Relaxed point defects in InGa6Se10 (R32)

Each is one defect in a periodic cell, named by the atoms that it adds and removes. Nearby atoms may have rearranged, and its site needn't be the most stable one. Unless it was free, the lattice is the bulk crystal's, which may come from another functional.

One In vacancy (Ga24In3Se40, charge -1), relaxed in r2SCAN+rVV10:
67
Lattice="-6.6767 -11.5644 0 -13.3534 0 0 0 -7.7096 -11.3796" pbc="T T T"
Se -14.561 -19.256 -11.375
Se -9.418 -14.55 -11.37
Se -13.352 -15.409 -11.184
Se -10.757 -17.8 -10.326
Ga -13.176 -17.697 -10.279
Se -16.707 -16.476 -10.318
Ga -15.424 -14.42 -10.276
Ga -11.458 -14.117 -10.27
Se -12.595 -11.978 -10.316
Ga -5.643 -15.439 -9.871
Ga -10.551 -10.517 -9.868
Ga -3.844 -8.736 -9.863
Se -7.04 -17.21 -9.279
Se -1.611 -9.063 -9.275
Se -11.395 -8.421 -9.284
Se -5.501 -13.5 -8.52
Se -8.939 -11.608 -8.516
Se -5.595 -9.589 -8.514
Se -7.275 -6.231 -7.959
Se -11.002 -14.747 -7.946
Se -15.116 -13.709 -7.95
Ga -17.266 -14.48 -7.1
Ga -10.574 -12.5 -7.096
Ga -5.545 -7.722 -7.096
In -13.361 -15.421 -7.03
Ga -11.555 -8.974 -6.979
Ga -15.352 -8.639 -6.974
Ga -13.158 -5.508 -6.976
Se -12.632 -11.207 -6.679
Se -3.391 -6.59 -6.683
Se -10.683 -5.345 -6.677
Se -9.455 -8.608 -5.868
Se -13.355 -7.705 -5.852
Se -7.85 -15.45 -5.85
Se -16.072 -10.635 -5.849
Se -6.675 -11.563 -5.104
Se -17.391 -13.947 -4.665
Se -10.048 -12.662 -4.656
Se -5.94 -8.092 -4.653
Ga -6.475 -14.074 -4.586
Ga -8.957 -10.476 -4.583
Ga -4.597 -10.134 -4.583
Ga -12.251 -11.56 -4.274
Ga -3.875 -6.748 -4.279
Ga -10.588 -4.84 -4.274
In -6.689 -3.862 -4.326
Se -4.336 -4.54 -3.369
Se -13.927 -13.06 -3.342
Se -8.449 -5.543 -3.344
Se -12.179 -9.68 -2.855
Se -15.635 -7.736 -2.848
Se -12.24 -5.726 -2.844
In -6.67 -11.564 -2.285
Se -17.569 -10.822 -2.216
Se -8.541 -9.809 -2.217
Se -0.576 -2.498 -2.22
Ga -10.676 -10.651 -1.314
Ga -17.226 -8.556 -1.31
Ga -12.144 -3.933 -1.309
Se -5.946 -7.313 -0.966
Ga -4.787 -5.169 -1.032
Ga -8.75 -4.829 -1.011
Se -10.029 -2.756 -0.957
Ga -6.474 -1.569 -1.009
Se -4.038 -1.503 -0.957
Se -6.668 -3.857 -0.112
Se -16.062 -4.733 -0.013

One In vacancy (Ga24In3Se40, charge -3), relaxed in r2SCAN+rVV10:
67
Lattice="-6.6767 -11.5644 0 -13.3534 0 0 0 -7.7096 -11.3796" pbc="T T T"
Se -13.353 -15.412 -11.253
Se -10.716 -17.78 -10.418
Ga -13.132 -17.703 -10.357
Se -16.703 -16.523 -10.406
Se -12.629 -11.957 -10.397
Ga -15.444 -14.457 -10.343
Ga -11.48 -14.085 -10.342
Ga -5.596 -15.464 -9.957
Ga -3.843 -8.691 -9.953
Ga -10.575 -10.561 -9.945
Se -7.075 -17.133 -9.22
Se -15.021 -9.162 -9.205
Se -11.253 -8.441 -9.216
Se -5.494 -13.552 -8.571
Se -8.971 -11.612 -8.56
Se -5.549 -9.562 -8.565
Se -11.028 -14.733 -8.012
Se -15.124 -13.741 -8.012
Se -7.242 -6.228 -8.034
In -13.364 -15.429 -7.062
Ga -17.265 -14.493 -7.111
Ga -10.586 -12.506 -7.11
Ga -5.529 -7.713 -7.116
Ga -11.503 -9.015 -6.909
Ga -15.405 -8.668 -6.894
Ga -13.143 -5.459 -6.901
Se -12.653 -11.22 -6.703
Se -3.38 -6.566 -6.701
Se -10.656 -5.357 -6.688
Se -13.348 -7.712 -5.869
Se -9.435 -8.668 -5.774
Se -7.776 -15.419 -5.727
Se -16.136 -10.6 -5.708
Se -6.68 -11.559 -5.547
Se -17.346 -13.921 -4.714
Se -10.053 -12.704 -4.707
Se -5.98 -8.058 -4.713
Ga -8.747 -10.594 -4.555
Ga -6.472 -13.824 -4.544
Ga -4.825 -10.256 -4.537
In -6.688 -3.869 -4.352
Ga -12.214 -11.57 -4.305
Ga -3.91 -6.773 -4.306
Ga -10.591 -4.79 -4.292
Se -13.911 -13.068 -3.381
Se -8.45 -5.539 -3.378
Se -4.344 -4.548 -3.4
Se -12.248 -9.716 -2.868
Se -15.651 -7.676 -2.857
Se -12.187 -5.729 -2.847
Se -8.41 -9.99 -2.258
Se -17.891 -10.845 -2.221
Se -0.454 -2.211 -2.233
Ga -10.551 -10.58 -1.464
Ga -17.247 -8.709 -1.453
Ga -12.27 -3.827 -1.442
Ga -4.792 -5.193 -1.068
Ga -8.769 -4.811 -1.056
Ga -6.441 -1.57 -1.056
Se -5.941 -7.325 -1.014
Se -10.043 -2.754 -1.001
Se -4.021 -1.485 -1.014
In -6.735 -11.542 -0.198
Se -6.669 -3.859 -0.16
Se -14.538 -11.572 -0.015
Se -9.413 -6.816 -0.002
Se -2.73 -4.74 -0.022

One In vacancy (Ga24In3Se40, charge -2, atomic moments summing to 0.7 μB), relaxed in r2SCAN+rVV10:
67
Lattice="-6.6767 -11.5644 0 -13.3534 0 0 0 -7.7096 -11.3796" pbc="T T T"
Se -13.353 -15.408 -11.243
Se -10.743 -17.783 -10.395
Se -16.702 -16.495 -10.383
Se -12.61 -11.962 -10.374
Ga -13.164 -17.701 -10.344
Ga -15.433 -14.43 -10.331
Ga -11.468 -14.1 -10.332
Ga -5.585 -15.423 -9.98
Ga -10.55 -10.585 -9.968
Ga -3.884 -8.689 -9.977
Se -7.099 -17.101 -9.3
Se -1.677 -9.174 -9.293
Se -11.227 -8.43 -9.286
Se -5.512 -13.543 -8.556
Se -5.547 -9.579 -8.555
Se -8.957 -11.592 -8.544
Se -11.016 -14.737 -8.004
Se -15.125 -13.729 -7.998
Se -7.258 -6.235 -8.018
In -13.362 -15.429 -7.063
Ga -17.269 -14.486 -7.112
Ga -10.576 -12.508 -7.111
Ga -5.541 -7.722 -7.115
Ga -11.52 -9.023 -6.938
Ga -15.41 -8.652 -6.941
Ga -13.139 -5.459 -6.944
Se -12.651 -11.22 -6.715
Se -3.388 -6.569 -6.716
Se -10.666 -5.359 -6.706
Se -13.356 -7.71 -5.919
Se -7.767 -15.425 -5.716
Se -16.146 -10.583 -5.715
Se -9.464 -8.689 -5.732
Se -6.675 -11.563 -5.496
Se -17.346 -13.928 -4.702
Se -10.059 -12.715 -4.696
Se -5.985 -8.055 -4.698
Ga -6.459 -13.828 -4.509
Ga -8.746 -10.627 -4.519
Ga -4.831 -10.237 -4.507
In -6.686 -3.868 -4.353
Ga -12.217 -11.563 -4.305
Ga -3.901 -6.777 -4.308
Ga -10.598 -4.804 -4.297
Se -13.927 -13.057 -3.403
Se -8.453 -5.549 -3.395
Se -4.329 -4.545 -3.421
Se -12.218 -9.698 -2.877
Se -15.641 -7.699 -2.867
Se -12.208 -5.729 -2.854
Se -8.39 -10.02 -2.161
Se -17.868 -10.844 -2.144
Se -0.457 -2.226 -2.149
Ga -10.582 -10.588 -1.428
Ga -17.23 -8.67 -1.42
Ga -12.243 -3.86 -1.412
Ga -4.777 -5.167 -1.087
Ga -8.756 -4.834 -1.069
Ga -6.473 -1.571 -1.077
Se -5.928 -7.303 -1.031
Se -10.03 -2.771 -1.017
Se -4.048 -1.485 -1.028
In -6.693 -11.55 -0.238
Se -6.668 -3.858 -0.172
Se -14.555 -11.568 -0.022
Se -9.407 -6.829 -0.005
Se -2.721 -4.725 -0.027

One Ga vacancy (Ga23In4Se40, charge -1), relaxed in r2SCAN+rVV10:
67
Lattice="-6.6767 -11.5644 0 -13.3534 0 0 0 -7.7096 -11.3796" pbc="T T T"
Se -7.814 -7.748 -11.317
Se -13.489 -15.398 -11.199
Se -3.522 -12.804 -10.463
Se -12.731 -11.949 -10.459
Se -10.668 -17.786 -10.401
Ga -13.138 -17.584 -10.402
Se -16.803 -16.855 -10.411
Ga -11.619 -14.186 -10.427
Ga -5.462 -15.702 -10.084
In -13.343 -7.692 -10.059
Ga -10.681 -10.652 -10.01
Ga -3.917 -8.633 -9.94
Se -7.289 -16.908 -9.055
Se -11.042 -8.438 -9.073
Se -15.117 -9.344 -9.048
Se -5.172 -13.537 -8.89
Se -9.018 -11.515 -8.572
Se -5.495 -9.552 -8.462
Se -10.988 -14.705 -8.073
Se -7.21 -6.196 -8.031
Se -14.894 -13.592 -7.767
Ga -10.612 -12.506 -7.159
Ga -16.93 -14.474 -7.148
Ga -5.537 -7.633 -7.085
In -13.271 -15.427 -7.035
Ga -11.475 -9.043 -6.755
Ga -13.045 -5.428 -6.786
Se -12.657 -11.172 -6.683
Ga -15.426 -8.576 -6.741
Se -10.598 -5.331 -6.747
Se -3.364 -6.497 -6.602
Se -7.652 -15.14 -6.083
Se -13.322 -7.658 -5.812
Se -16.091 -10.555 -5.658
Se -9.431 -8.596 -5.67
Se -6.674 -11.489 -5.61
Se -17.331 -13.863 -4.756
Ga -6.395 -13.747 -4.667
Se -10.05 -12.705 -4.742
Ga -8.774 -10.614 -4.652
Se -5.968 -7.997 -4.665
Ga -4.831 -10.166 -4.647
Ga -12.218 -11.583 -4.282
Ga -10.548 -4.73 -4.332
In -6.5 -3.91 -4.317
Ga -3.867 -6.779 -4.176
Se -13.884 -13.108 -3.397
Se -8.437 -5.479 -3.4
Se -4.231 -4.586 -3.113
Se -12.216 -5.668 -2.956
Se -12.222 -9.741 -2.823
Se -15.604 -7.693 -2.746
Se -17.706 -10.877 -2.386
Se -0.595 -2.353 -2.398
Se -8.467 -9.918 -2.332
Ga -12.253 -3.84 -1.464
In -6.657 -11.56 -1.387
Ga -10.584 -10.664 -1.407
Ga -17.201 -8.704 -1.328
Ga -8.87 -4.779 -1.104
Ga -6.462 -1.574 -1.073
Se -6.039 -7.478 -1.041
Se -10.127 -2.676 -1.038
Se -4.007 -1.549 -0.955
Ga -5.057 -5.254 -0.92
Se -6.851 -3.823 -0.122
Se -9.479 -6.769 -0.041

One Ga vacancy (Ga23In4Se40, charge -3), relaxed in r2SCAN+rVV10:
67
Lattice="-6.6767 -11.5644 0 -13.3534 0 0 0 -7.7096 -11.3796" pbc="T T T"
Se -7.78 -7.748 -11.356
Se -13.321 -15.434 -11.263
Ga -8.764 -12.278 -11.224
Se -10.656 -17.785 -10.397
Se -16.723 -16.577 -10.422
Se -12.699 -11.959 -10.442
Ga -13.099 -17.684 -10.319
Ga -15.39 -14.504 -10.345
Ga -11.449 -14.137 -10.181
Ga -5.524 -15.436 -9.99
Ga -10.745 -10.51 -9.966
Ga -3.929 -8.66 -9.962
In -13.439 -7.707 -10.038
Se -7.251 -16.881 -9.076
Se -15.151 -9.406 -9.034
Se -11.127 -8.345 -9.012
Se -8.964 -11.573 -8.928
Se -5.464 -13.549 -8.594
Se -5.551 -9.564 -8.506
Se -10.914 -14.615 -7.968
Se -15.104 -13.766 -8.043
Se -7.219 -6.158 -8.013
In -13.157 -15.32 -7.089
Ga -17.221 -14.508 -7.133
Ga -5.558 -7.675 -7.115
Ga -11.564 -9.175 -6.71
Ga -15.392 -8.695 -6.704
Se -3.364 -6.606 -6.693
Ga -13.121 -5.409 -6.736
Se -10.675 -5.364 -6.721
Se -12.793 -11.171 -6.644
Se -7.841 -15.322 -5.817
Se -9.417 -8.763 -5.823
Se -13.354 -7.661 -5.811
Se -6.733 -11.573 -5.559
Se -16.142 -10.651 -5.629
Se -17.344 -13.935 -4.746
Ga -6.435 -13.84 -4.656
Ga -4.894 -10.239 -4.658
Se -6.01 -8.052 -4.702
Ga -8.891 -10.73 -4.618
Se -10.096 -12.734 -4.455
Ga -12.191 -11.596 -4.356
In -6.803 -3.912 -4.409
Ga -3.931 -6.771 -4.303
Ga -10.461 -4.842 -4.258
Se -4.376 -4.555 -3.468
Se -13.907 -13.077 -3.378
Se -8.436 -5.507 -3.296
Se -12.272 -5.671 -2.982
Se -15.678 -7.744 -2.877
Se -12.226 -9.738 -2.834
Se -17.765 -10.884 -2.32
Se -8.438 -9.825 -2.332
Se -0.512 -2.396 -2.341
Ga -10.554 -10.628 -1.456
In -6.755 -11.577 -1.367
Ga -17.291 -8.676 -1.446
Ga -12.132 -3.907 -1.429
Ga -4.775 -5.206 -1.164
Ga -6.394 -1.575 -1.118
Se -5.975 -7.344 -1.018
Se -10.045 -2.709 -0.98
Se -3.933 -1.491 -0.985
Se -9.588 -6.729 -0.26
Se -16.028 -4.855 -0.144
Se -6.444 -3.8 -0.082

One Ga vacancy (Ga23In4Se40, charge -2, atomic moments summing to 0.6 μB), relaxed in r2SCAN+rVV10:
67
Lattice="-6.6767 -11.5644 0 -13.3534 0 0 0 -7.7096 -11.3796" pbc="T T T"
Se -13.352 -15.444 -11.285
Ga -8.758 -12.239 -11.275
Se -7.778 -7.746 -11.342
Se -12.759 -11.928 -10.477
Se -10.642 -17.774 -10.398
Se -16.723 -16.595 -10.415
Ga -13.08 -17.69 -10.321
Ga -15.419 -14.509 -10.332
Ga -11.531 -14.097 -10.29
Ga -5.518 -15.453 -9.979
Ga -10.81 -10.523 -9.963
Ga -3.919 -8.656 -9.958
In -13.422 -7.718 -10.038
Se -7.242 -16.9 -9.066
Se -15.146 -9.403 -9.029
Se -11.108 -8.364 -8.994
Se -9.09 -11.736 -8.904
Se -5.458 -13.567 -8.579
Se -5.552 -9.556 -8.508
Se -10.883 -14.45 -8.057
Se -15.1 -13.762 -8.035
Se -7.165 -6.105 -8.009
In -13.119 -15.267 -7.076
Ga -17.212 -14.52 -7.12
Ga -5.549 -7.674 -7.105
Ga -11.563 -9.186 -6.689
Ga -15.392 -8.685 -6.703
Se -3.364 -6.591 -6.685
Ga -13.105 -5.431 -6.734
Se -10.661 -5.38 -6.712
Se -12.792 -11.193 -6.644
Se -7.825 -15.362 -5.777
Se -9.404 -8.784 -5.829
Se -13.346 -7.68 -5.798
Se -6.726 -11.574 -5.579
Se -16.137 -10.646 -5.635
Se -17.337 -13.941 -4.733
Ga -6.429 -13.829 -4.666
Ga -4.888 -10.239 -4.662
Se -6.008 -8.053 -4.7
Ga -8.879 -10.75 -4.621
Se -10.098 -12.754 -4.477
Ga -12.19 -11.611 -4.353
In -6.768 -3.906 -4.378
Ga -3.931 -6.771 -4.293
Ga -10.454 -4.84 -4.263
Se -13.914 -13.08 -3.367
Se -4.361 -4.553 -3.438
Se -8.417 -5.537 -3.329
Se -12.241 -5.684 -2.952
Se -15.676 -7.739 -2.867
Se -12.227 -9.751 -2.834
Se -0.528 -2.383 -2.356
Se -17.754 -10.886 -2.328
Se -8.437 -9.834 -2.339
Ga -10.547 -10.632 -1.457
Ga -12.149 -3.865 -1.457
In -6.741 -11.571 -1.369
Ga -17.289 -8.683 -1.442
Ga -4.789 -5.229 -1.147
Ga -6.386 -1.564 -1.112
Se -5.985 -7.36 -1.006
Se -10.058 -2.67 -0.956
Se -3.929 -1.494 -0.98
Se -9.612 -6.683 -0.313
Se -16.057 -4.847 -0.11
Se -6.447 -3.786 -0.051

One Se vacancy (Ga24In4Se39, charge +2), relaxed in r2SCAN+rVV10:
67
Lattice="-6.6767 -11.5644 0 -13.3534 0 0 0 -7.7096 -11.3796" pbc="T T T"
Se -14.497 -19.238 -11.374
Se -9.4 -14.505 -11.344
Se -10.707 -17.672 -10.51
Ga -15.488 -14.456 -10.375
Se -12.66 -11.916 -10.358
Se -16.717 -16.549 -10.345
Ga -11.478 -14.064 -10.341
Ga -5.561 -15.437 -9.953
Ga -4.059 -8.516 -9.952
In -13.384 -7.742 -9.987
Ga -10.596 -10.641 -9.927
Se -7.256 -16.937 -9.039
Se -1.904 -9.333 -9.037
Se -11.03 -8.427 -9.026
Se -5.993 -9.098 -8.736
Se -5.581 -13.555 -8.543
Se -8.991 -11.568 -8.46
Se -15.23 -13.624 -8.066
Se -11.062 -14.758 -8.017
Ga -17.312 -14.472 -7.112
Ga -10.598 -12.538 -7.056
In -13.393 -14.988 -6.941
Ga -4.935 -8.576 -6.764
Ga -11.466 -9.082 -6.732
Ga -15.287 -8.486 -6.749
Se -3.447 -6.581 -6.66
Ga -13.083 -5.434 -6.749
Se -10.629 -5.346 -6.698
Se -12.678 -11.22 -6.591
Se -16.643 -10.414 -6.104
Se -13.275 -7.706 -5.738
Se -1.158 -3.898 -5.684
Se -6.648 -11.605 -5.539
Se -9.525 -8.631 -5.497
Se -17.345 -13.911 -4.708
Ga -6.446 -13.893 -4.619
Se -10.051 -12.735 -4.635
Ga -8.716 -10.669 -4.639
Se -6.007 -8.12 -4.593
Ga -4.934 -10.309 -4.329
Ga -3.94 -6.782 -4.251
Ga -10.571 -4.784 -4.285
In -6.713 -3.923 -4.264
Ga -12.204 -11.619 -4.192
Se -13.956 -13.051 -3.371
Se -8.461 -5.571 -3.355
Se -4.349 -4.546 -3.394
Se -15.66 -7.775 -2.873
Se -12.172 -5.736 -2.855
Se -12.026 -9.693 -2.704
Se -8.216 -9.932 -2.346
Se -0.572 -2.419 -2.318
Se -17.536 -10.967 -2.177
Ga -10.245 -10.699 -1.402
Ga -17.246 -8.663 -1.373
Ga -12.218 -3.884 -1.402
In -6.566 -11.697 -1.298
Ga -4.825 -5.187 -1.065
Ga -6.474 -1.612 -1.06
Se -5.963 -7.365 -0.994
Ga -8.764 -4.804 -1.041
Se -10.058 -2.733 -0.96
Se -3.996 -1.52 -0.963
Ga -12.926 -9.846 -0.293
Se -6.683 -3.859 -0.119
Se -13.376 -7.479 -0.041
Se -2.758 -4.743 -0.048

One Se vacancy (Ga24In4Se39, charge +4), loosely relaxed in r2SCAN+rVV10:
67
Lattice="-6.6767 -11.5644 0 -13.3534 0 0 0 -7.7096 -11.3796" pbc="T T T"
Se -13.234 -15.365 -11.23
Se -9.041 -14.427 -11.141
Se -10.667 -17.743 -10.434
Ga -13.108 -17.702 -10.287
Se -12.505 -12.021 -10.335
Ga -11.309 -14.187 -10.229
Ga -14.864 -13.819 -10.24
In -13.588 -7.601 -10.157
Ga -10.646 -10.405 -9.967
Ga -3.904 -8.643 -9.992
Ga -6.746 -14.993 -9.854
Se -15.133 -9.398 -9.076
Se -11.19 -8.239 -9.149
Se -7.518 -17 -8.841
Se -5.523 -13.416 -8.63
Se -5.545 -9.567 -8.569
Se -9.082 -11.189 -8.122
Se -7.24 -6.209 -7.992
Se -10.907 -14.797 -7.925
Se -15.15 -13.745 -7.883
Ga -17.372 -14.599 -7.213
Ga -5.538 -7.724 -7.112
In -13.334 -15.448 -6.98
Ga -10.743 -12.628 -6.94
Ga -11.78 -9.104 -6.944
Ga -15.491 -8.69 -6.753
Se -12.778 -11.311 -6.701
Se -3.385 -6.589 -6.684
Se -10.695 -5.445 -6.694
Ga -13.13 -5.494 -6.635
Se -9.28 -9.402 -6.524
Se -16.115 -10.706 -5.721
Se -13.372 -7.781 -5.736
Se -6.638 -11.698 -5.567
Se -1.16 -3.909 -5.608
Se -17.318 -13.973 -4.786
Ga -4.818 -10.279 -4.694
Se -5.978 -8.119 -4.69
Ga -6.39 -13.945 -4.577
Se -10.179 -12.818 -4.588
Ga -8.696 -10.908 -4.591
Ga -3.921 -6.739 -4.298
Ga -10.524 -4.807 -4.272
In -6.63 -3.822 -4.279
Ga -12.333 -11.55 -4.234
Se -14 -13.048 -3.321
Se -8.386 -5.545 -3.345
Se -4.317 -4.567 -3.33
Se -12.159 -9.589 -2.972
Se -15.598 -7.683 -2.882
Se -12.068 -5.772 -2.759
Se -8.499 -9.766 -2.5
Se -17.681 -10.979 -2.341
Se -0.5 -2.373 -2.272
Ga -17.349 -8.715 -1.822
In -6.754 -11.468 -1.462
Ga -10.609 -10.559 -1.475
Ga -12.141 -3.861 -1.407
Ga -8.556 -4.74 -1.07
Ga -4.691 -5.2 -0.99
Ga -6.426 -1.509 -1.049
Se -3.98 -1.422 -1.045
Se -9.968 -2.727 -0.922
Se -5.761 -7.409 -0.837
Se -2.578 -4.519 -0.146
Se -6.548 -3.807 -0.09
Se -14.524 -11.479 -0.034

One Se vacancy (Ga24In4Se39, charge -2), relaxed in r2SCAN+rVV10:
67
Lattice="-6.6767 -11.5644 0 -13.3534 0 0 0 -7.7096 -11.3796" pbc="T T T"
Se -2.839 -12.404 -11.283
Se -10.709 -17.624 -10.444
Se -16.693 -16.542 -10.369
Ga -15.374 -14.434 -10.389
Se -12.67 -11.895 -10.391
Ga -11.536 -14.105 -10.346
Ga -13.293 -17.468 -10.091
Ga -10.604 -10.633 -9.971
In -13.448 -7.731 -10.02
Ga -5.489 -15.407 -9.932
Ga -4.049 -8.429 -9.868
Se -11.071 -8.416 -9.097
Se -7.205 -16.903 -9.037
Se -1.917 -9.319 -9.022
Se -5.439 -13.569 -8.464
Se -9.042 -11.641 -8.527
Se -5.78 -9.132 -8.442
Se -11.124 -14.833 -8.043
Se -14.914 -14.115 -8.012
In -13.362 -16.395 -7.533
Ga -17.112 -14.541 -7.137
Ga -10.679 -12.633 -7.138
Ga -5.777 -7.285 -6.876
Ga -11.461 -9.089 -6.772
Se -12.666 -11.226 -6.706
Ga -15.466 -8.634 -6.685
Ga -13.072 -5.476 -6.735
Se -10.618 -5.415 -6.671
Se -3.291 -6.549 -6.547
Se -9.354 -8.672 -5.784
Se -13.303 -7.749 -5.828
Se -16.094 -10.664 -5.669
Se -1.081 -3.88 -5.66
Se -6.61 -11.557 -5.569
In -6.693 -3.901 -4.767
Se -17.273 -13.951 -4.725
Ga -6.364 -13.831 -4.668
Se -10.043 -12.731 -4.735
Ga -8.732 -10.662 -4.673
Ga -4.78 -10.217 -4.576
Se -5.906 -8.096 -4.458
Ga -12.225 -11.612 -4.286
Ga -10.513 -4.829 -4.263
Ga -3.862 -6.746 -4.182
Se -13.857 -13.138 -3.414
Se -8.388 -5.514 -3.378
Se -4.4 -4.532 -3.397
Se -12.158 -9.696 -2.933
Se -12.181 -5.713 -2.857
Se -15.614 -7.713 -2.756
Se -8.452 -9.915 -2.356
Se -0.531 -2.361 -2.361
Se -17.67 -10.908 -2.253
In -6.692 -11.566 -1.351
Ga -10.604 -10.59 -1.399
Ga -17.253 -8.676 -1.38
Ga -12.21 -3.852 -1.417
Ga -4.844 -5.128 -1.08
Ga -8.734 -4.774 -1.09
Ga -6.494 -1.508 -1.054
Se -10.056 -2.706 -0.993
Se -5.951 -7.338 -0.946
Se -4.038 -1.439 -0.89
Se -14.507 -11.408 -0.061
Se -13.349 -7.568 -0.091
Se -6.694 -3.81 -0.108
Se -9.433 -6.744 -0.006

One Se vacancy (Ga24In4Se39, charge -4), relaxed in r2SCAN+rVV10:
67
Lattice="-6.6767 -11.5644 0 -13.3534 0 0 0 -7.7096 -11.3796" pbc="T T T"
Se -13.335 -15.31 -11.295
Se -9.453 -14.416 -11.321
Se -2.835 -12.447 -11.248
Se -10.664 -17.711 -10.433
Se -12.64 -11.846 -10.374
Se -16.715 -16.516 -10.336
Ga -15.34 -14.422 -10.228
Ga -11.538 -14.092 -10.202
Ga -10.577 -10.572 -9.98
In -13.409 -7.665 -10.002
Ga -13.273 -17.633 -9.93
Ga -5.523 -15.388 -9.934
Ga -3.976 -8.544 -9.949
Se -15.157 -9.345 -9.055
Se -11.023 -8.345 -9.098
Se -7.259 -16.858 -9.04
Se -5.553 -13.535 -8.487
Se -8.968 -11.499 -8.542
Se -5.508 -9.448 -8.459
Se -11.26 -14.705 -7.902
Se -14.983 -13.988 -7.887
In -7.754 -5.621 -7.426
Ga -10.566 -12.585 -7.17
Ga -17.177 -14.426 -7.147
Ga -5.679 -7.333 -7.145
Ga -11.435 -9.004 -6.761
Se -12.585 -11.15 -6.725
Ga -15.434 -8.657 -6.721
Ga -13.223 -5.383 -6.681
Se -10.79 -5.334 -6.665
Se -3.199 -6.552 -6.571
Se -9.323 -8.586 -5.784
Se -13.31 -7.721 -5.835
Se -7.906 -15.317 -5.654
Se -16.047 -10.661 -5.643
Se -6.598 -11.511 -5.535
In -6.545 -4.049 -5.105
Se -17.351 -13.916 -4.702
Se -9.991 -12.64 -4.737
Ga -8.707 -10.577 -4.669
Ga -6.429 -13.794 -4.638
Ga -4.734 -10.183 -4.56
Se -5.839 -8.088 -4.508
Ga -12.212 -11.584 -4.308
Ga -10.551 -4.802 -4.257
Ga -3.806 -6.77 -4.209
Se -13.748 -13.231 -3.538
Se -8.422 -5.459 -3.414
Se -4.321 -4.572 -3.399
Se -12.137 -9.684 -2.918
Se -12.244 -5.669 -2.851
Se -15.575 -7.745 -2.744
Se -8.441 -9.865 -2.346
Se -0.534 -2.317 -2.31
Se -17.641 -10.905 -2.234
Ga -10.591 -10.604 -1.392
Ga -17.226 -8.665 -1.36
Ga -12.199 -3.827 -1.393
In -6.671 -11.506 -1.337
Ga -6.46 -1.563 -1.172
Ga -4.804 -5.159 -1.112
Ga -8.736 -4.792 -1.122
Se -5.945 -7.354 -0.968
Se -10.039 -2.695 -1.008
Se -3.987 -1.474 -0.988
Se -6.671 -3.837 -0.172
Se -14.426 -11.505 -0.089

One Se vacancy (Ga24In4Se39, charge +1, atomic moments summing to 0.6 μB), relaxed in r2SCAN+rVV10:
67
Lattice="-6.6767 -11.5644 0 -13.3534 0 0 0 -7.7096 -11.3796" pbc="T T T"
Se -9.401 -14.47 -11.336
Se -2.796 -12.444 -11.317
Se -10.705 -17.62 -10.547
Se -12.674 -11.915 -10.35
Se -16.703 -16.55 -10.319
Ga -11.463 -14.072 -10.261
Ga -15.478 -14.431 -10.243
Ga -4.098 -8.443 -9.951
In -13.416 -7.709 -9.995
Ga -5.533 -15.425 -9.919
Ga -10.623 -10.632 -9.918
Se -7.252 -16.907 -9.023
Se -1.948 -9.285 -9.037
Se -11.065 -8.406 -9.041
Se -6.07 -8.88 -8.721
Se -5.519 -13.556 -8.496
Se -9.049 -11.565 -8.434
Se -11.127 -14.767 -7.962
Se -15.022 -13.857 -7.924
In -13.479 -16.035 -7.319
Ga -17.204 -14.468 -7.106
Ga -10.693 -12.571 -7.073
Ga -11.466 -9.066 -6.736
Ga -15.288 -8.458 -6.738
Ga -4.946 -8.506 -6.745
Ga -13.073 -5.403 -6.73
Se -10.629 -5.355 -6.67
Se -12.711 -11.166 -6.609
Se -3.421 -6.538 -6.614
Se -16.677 -10.376 -6.126
Se -13.272 -7.681 -5.736
Se -1.152 -3.86 -5.686
Se -9.492 -8.603 -5.553
Se -6.642 -11.585 -5.539
Se -17.334 -13.904 -4.692
Se -10.069 -12.7 -4.651
Ga -8.73 -10.651 -4.679
Ga -6.423 -13.878 -4.615
Se -5.985 -8.082 -4.554
In -6.65 -3.998 -4.541
Ga -4.945 -10.284 -4.323
Ga -10.537 -4.782 -4.259
Ga -12.235 -11.609 -4.229
Ga -3.9 -6.746 -4.201
Se -13.913 -13.137 -3.467
Se -4.342 -4.531 -3.354
Se -8.428 -5.521 -3.332
Se -12.174 -5.718 -2.853
Se -15.634 -7.785 -2.841
Se -12.043 -9.686 -2.731
Se -8.233 -9.909 -2.376
Se -0.565 -2.409 -2.316
Se -17.555 -10.948 -2.167
Ga -10.26 -10.68 -1.432
Ga -12.218 -3.884 -1.381
In -6.597 -11.672 -1.307
Ga -17.23 -8.649 -1.338
Ga -6.467 -1.632 -1.148
Se -5.952 -7.361 -0.959
Ga -4.83 -5.174 -1.034
Ga -8.756 -4.775 -1.036
Se -10.07 -2.714 -0.945
Se -3.994 -1.495 -0.949
Ga -12.943 -9.806 -0.306
Se -14.482 -11.536 -0.074
Se -6.679 -3.826 -0.096
Se -13.383 -7.451 -0.006
